Relaxed surfaces of CaMgMnP2 (P3m1)

Miller indices refer to the conventional cell with roughly a = 4.2 Å, c = 6.9 Å. A slab's termination, or an adsorbate's site, needn't be the most stable one. Unless it was free, the lattice is the bulk crystal's, which may come from another functional.

A (01-11) slab (16 Ca, 16 Mg, 16 Mn and 32 P atoms), relaxed in r2SCAN with the first 40 atoms held:
80
Lattice="8.299 0 0 0 15.5802 0 0 0 26.5125" pbc="T T F"
Mn 4.139 0.022 10.706
Mn 8.289 0.022 10.706
Mn 2.085 7.813 10.706
Mn 6.234 7.813 10.706
P 4.143 6.594 11.413
P 8.292 6.594 11.413
P 2.081 14.384 11.413
P 6.231 14.384 11.413
Ca 2.073 4.467 11.663
Ca 6.222 4.467 11.663
Ca 0.002 12.257 11.663
Ca 4.152 12.257 11.663
P 0 2.321 11.898
P 4.149 2.321 11.898
P 2.075 10.111 11.898
P 6.225 10.111 11.898
Mg 2.075 1.084 12.61
Mg 6.225 1.084 12.61
Mg 0 8.874 12.61
Mg 4.149 8.874 12.61
Mn 4.139 6.149 13.902
Mn 8.289 6.149 13.902
Mn 2.085 13.939 13.902
Mn 6.234 13.939 13.902
P 2.081 4.93 14.61
P 6.231 4.93 14.61
P 4.143 12.72 14.61
P 8.292 12.72 14.61
Ca 0.002 2.803 14.859
Ca 4.152 2.803 14.859
Ca 2.073 10.593 14.859
Ca 6.222 10.593 14.859
P 2.075 0.657 15.094
P 6.225 0.657 15.094
P 0 8.447 15.094
P 4.149 8.447 15.094
Mg 2.075 7.21 15.806
Mg 6.225 7.21 15.806
Mg 0 15 15.806
Mg 4.149 15 15.806
Mn 2.078 1.651 7.828
Mn 6.228 1.651 7.828
Mn 4.146 9.441 7.828
Mn 8.296 9.441 7.828
P 4.136 0.444 8.224
P 8.285 0.444 8.224
P 2.089 8.234 8.224
P 6.238 8.234 8.224
Ca 0.005 6.073 8.503
Ca 4.154 6.073 8.503
Ca 2.07 13.863 8.503
Ca 6.22 13.863 8.503
P 2.075 3.984 8.602
P 6.224 3.984 8.602
P 0 11.774 8.602
P 4.15 11.774 8.602
Mg 4.148 2.81 9.428
Mg 8.298 2.81 9.428
Mg 2.076 10.6 9.428
Mg 6.225 10.6 9.428
Mn 2.075 4.456 17.071
Mn 6.225 4.456 17.071
Mn 0 12.247 17.071
Mn 4.149 12.247 17.071
P 0.007 3.277 17.784
P 4.156 3.277 17.784
P 2.068 11.067 17.784
P 6.217 11.067 17.784
Ca 2.078 1.197 17.981
Ca 6.228 1.197 17.981
Ca 4.146 8.987 17.981
Ca 8.296 8.987 17.981
P 2.075 6.836 18.355
P 6.224 6.836 18.355
P 0 14.626 18.355
P 4.15 14.626 18.355
Mg 0 5.57 18.784
Mg 4.15 5.57 18.784
Mg 2.075 13.36 18.784
Mg 6.224 13.36 18.784

A (11-20) slab (12 Ca, 12 Mg, 12 Mn and 24 P atoms), relaxed in r2SCAN:
60
Lattice="7.2064 0 0 0.0128 13.8201 0 0 0 25.3979" pbc="T T F"
P 4.898 5.028 7.431
P 4.905 11.938 7.431
P 2.371 1.778 7.569
Mg 2.521 4.292 7.568
P 2.377 8.688 7.569
Mg 2.528 11.202 7.568
Ca 7.165 0.039 7.687
Ca 7.171 6.949 7.687
Mn 4.638 2.61 7.771
Mn 4.645 9.52 7.771
P 1.2 5.139 9.525
Ca 3.615 6.893 9.514
P 1.206 12.049 9.525
Ca 3.622 13.803 9.514
P 6.016 1.763 9.605
Mn 1.228 2.535 9.583
Mg 6.002 4.363 9.581
P 6.023 8.673 9.605
Mn 1.234 9.445 9.583
Mg 6.009 11.273 9.581
Mg 2.418 4.356 11.637
Mg 2.424 11.266 11.637
Ca 0.003 0.012 11.692
P 2.405 1.779 11.68
Mn 4.806 2.533 11.692
P 4.819 5.118 11.683
Ca 0.01 6.923 11.692
P 2.411 8.689 11.68
Mn 4.812 9.443 11.692
P 4.825 12.028 11.683
Ca 3.607 0.012 13.706
P 6.008 1.779 13.718
Mn 1.203 2.533 13.706
P 1.216 5.118 13.715
Ca 3.613 6.923 13.706
P 6.014 8.689 13.718
Mn 1.209 9.443 13.706
P 1.222 12.028 13.715
Mg 6.021 4.356 13.76
Mg 6.028 11.266 13.76
P 2.413 1.763 15.793
Mn 4.831 2.535 15.815
Mg 2.399 4.363 15.817
P 2.42 8.673 15.793
Mn 4.838 9.445 15.815
Mg 2.406 11.273 15.817
P 4.803 5.139 15.873
Ca 0.012 6.893 15.884
P 4.809 12.049 15.873
Ca 0.019 13.803 15.884
Mn 1.035 2.61 17.627
Mn 1.042 9.52 17.627
Ca 3.562 0.039 17.711
Ca 3.568 6.949 17.711
P 5.974 1.778 17.828
Mg 6.125 4.292 17.83
P 5.981 8.688 17.828
Mg 6.131 11.202 17.83
P 1.295 5.028 17.967
P 1.301 11.938 17.967

A (0001) slab (8 Ca, 8 Mg, 8 Mn and 16 P atoms), relaxed in r2SCAN with the first 16 atoms held:
40
Lattice="7.2064 0 0 0 8.299 0 0 0 27.0195" pbc="T T F"
P 4.801 0 11.831
P 1.198 2.074 11.831
P 4.801 4.15 11.831
P 1.198 6.224 11.831
Mg 2.401 0 12.599
Mg 6.005 2.074 12.599
Mg 2.401 4.15 12.599
Mg 6.005 6.224 12.599
Mn 4.806 0.01 14.42
Mn 1.202 2.065 14.42
Mn 4.806 4.16 14.42
Mn 1.202 6.214 14.42
P 2.393 0.007 15.175
P 5.996 2.068 15.175
P 2.393 4.156 15.175
P 5.996 6.218 15.175
Mn 4.806 0.012 7.702
Mn 1.203 2.063 7.702
Mn 4.806 4.161 7.702
Mn 1.203 6.213 7.702
P 6.003 2.076 8.195
P 2.4 4.148 8.195
P 6.003 6.226 8.195
P 2.4 8.298 8.195
Ca 3.602 2.078 10.047
Ca 7.205 4.146 10.047
Ca 3.602 6.228 10.047
Ca 7.205 8.296 10.047
Ca 3.597 2.078 16.949
Ca 7.2 4.147 16.949
Ca 3.597 6.227 16.949
Ca 7.2 8.296 16.949
P 4.794 0 18.777
P 1.19 2.075 18.777
P 4.794 4.149 18.777
P 1.19 6.224 18.777
Mg 2.394 0.001 19.416
Mg 5.997 2.074 19.416
Mg 2.394 4.15 19.416
Mg 5.997 6.224 19.416

A (01-12) slab (12 Ca, 12 Mg, 12 Mn and 24 P atoms), relaxed in r2SCAN with the first 30 atoms held:
60
Lattice="8.299 0 0 4.1495 9.9794 0 0 0 29.9897" pbc="T T F"
P 6.225 7.875 12.035
P 10.374 7.875 12.035
Mg 4.149 6.475 12.314
Mg 8.299 6.475 12.314
Ca 0.002 0.003 12.5
Ca 4.152 0.003 12.5
Mn 4.139 3.479 12.665
Mn 8.289 3.479 12.665
P 2.081 2.098 12.945
P 6.231 2.098 12.945
P 4.149 5.275 14.53
P 8.299 5.275 14.53
Mg 2.075 3.875 14.809
Mg 6.225 3.875 14.809
Ca 6.222 7.383 14.995
Ca 10.372 7.383 14.995
Mn 2.085 0.88 15.16
Mn 6.234 0.88 15.16
P 4.143 9.478 15.44
P 8.292 9.478 15.44
P 2.075 2.675 17.025
P 6.225 2.675 17.025
Mg 4.149 1.275 17.304
Mg 8.299 1.275 17.304
Ca 4.152 4.783 17.49
Ca 8.301 4.783 17.49
Mn 4.139 8.26 17.655
Mn 8.289 8.26 17.655
P 6.231 6.878 17.935
P 10.38 6.878 17.935
Ca 4.162 5.579 7.72
Mn 4.151 8.756 7.946
P 6.182 7.39 7.954
P 10.45 7.403 7.966
Mn 8.298 8.501 8.005
P 4.151 0.566 9.454
P 8.301 0.623 9.512
Mg 6.214 9.176 9.868
Mg 10.389 9.18 9.872
Ca 2.052 2.57 10.082
Ca 6.241 2.568 10.085
Mn 6.316 6.109 10.125
Mn 10.305 6.107 10.12
P 4.144 4.689 10.389
P 8.291 4.672 10.467
P 8.3 0.096 19.519
P 4.151 0.054 19.64
Ca 2.061 2.204 19.873
Ca 6.246 2.205 19.873
Mg 6.133 8.59 19.887
Mg 10.469 8.589 19.888
Mn 6.245 5.568 20.1
Mn 10.359 5.568 20.099
P 8.308 4.164 20.332
P 4.159 4.238 20.412
Mg 8.302 5.842 22.122
Mg 4.154 6.147 22.073
P 6.301 7.276 22.094
P 10.304 7.274 22.096
Ca 8.304 9.094 22.304
